Relaxed crystal structures

SiAsH (P213), relaxed in r2SCAN:
{"group": "P2_13", "cell": {"a": 5.934}, "sites": [["Si", "4a", 0.095, 0.095, 0.095], ["As", "4a", 0.5285, 0.5285, 0.5285], ["H", "4a", 0.9507, 0.9507, 0.9507]]}

SiAs (P2/m), relaxed in r2SCAN:
{"group": "P2/m", "cell": {"a": 10.153, "b": 3.668, "c": 9.78, "beta": 111.49}, "sites": [["Si", "2m", 0.0881, 0, 0.7318], ["Si", "2m", 0.1048, 0, 0.9764], ["Si", "2n", 0.3789, 0.5, 0.9287], ["As", "2n", 0.9508, 0.5, 0.5992], ["As", "2n", 0.2522, 0.5, 0.0954], ["As", "2m", 0.3309, 0, 0.7608]]}

Si3As2P (P2/m), relaxed in r2SCAN:
{"group": "P2/m", "cell": {"a": 9.919, "b": 3.615, "c": 9.874, "beta": 110.42}, "sites": [["Si", "2m", 0.0866, 0, 0.7286], ["Si", "2m", 0.1048, 0, 0.971], ["Si", "2n", 0.3784, 0.5, 0.9265], ["As", "2n", 0.9474, 0.5, 0.5975], ["P", "2n", 0.2443, 0.5, 0.0751], ["As", "2m", 0.3356, 0, 0.7598]]}

SiAs (Amm2), relaxed in r2SCAN:
{"group": "Amm2", "cell": {"a": 3.667, "b": 15.795, "c": 10.725}, "sites": [["Si", "4d", 0, 0.1593, 0.805], ["Si", "4d", 0, 0.0751, -0.0147], ["Si", "4e", 0.5, 0.2633, 0.0291], ["As", "4e", 0.5, 0.1236, 0.6755], ["As", "4e", 0.5, 0.1211, 0.111], ["As", "4d", 0, 0.2969, 0.8951]]}

Si3As2P (Amm2), relaxed in r2SCAN:
{"group": "Amm2", "cell": {"a": 3.614, "b": 15.663, "c": 10.633}, "sites": [["Si", "4d", 0, 0.1626, 0.805], ["Si", "4d", 0, 0.0755, -0.0153], ["Si", "4e", 0.5, 0.2652, 0.035], ["P", "4e", 0.5, 0.1314, 0.6833], ["As", "4e", 0.5, 0.1208, 0.1134], ["As", "4d", 0, 0.3008, 0.8998]]}

Si3As2P (Amm2), relaxed in r2SCAN:
{"group": "Amm2", "cell": {"a": 3.617, "b": 15.405, "c": 10.818}, "sites": [["Si", "4d", 0, 0.161, 0.805], ["Si", "4d", 0, 0.0772, -0.0134], ["Si", "4e", 0.5, 0.264, 0.0278], ["As", "4e", 0.5, 0.1228, 0.6768], ["P", "4e", 0.5, 0.1238, 0.099], ["As", "4d", 0, 0.3017, 0.8953]]}

Si3As2P (Amm2), relaxed in r2SCAN:
{"group": "Amm2", "cell": {"a": 3.615, "b": 16.021, "c": 10.427}, "sites": [["Si", "4d", 0, 0.1575, 0.805], ["Si", "4d", 0, 0.0737, -0.0105], ["Si", "4e", 0.5, 0.2594, 0.0263], ["As", "4e", 0.5, 0.1246, 0.669], ["As", "4e", 0.5, 0.1211, 0.1187], ["P", "4d", 0, 0.2855, 0.8965]]}

Si3As2P (P2/m), relaxed in r2SCAN:
{"group": "P2/m", "cell": {"a": 10.168, "b": 3.612, "c": 9.86, "beta": 113.51}, "sites": [["Si", "2m", 0.0874, 0, 0.7348], ["Si", "2m", 0.1048, 0, 0.9784], ["Si", "2n", 0.3757, 0.5, 0.9304], ["As", "2n", 0.9485, 0.5, 0.5952], ["As", "2n", 0.2576, 0.5, 0.1007], ["P", "2m", 0.3222, 0, 0.7742]]}
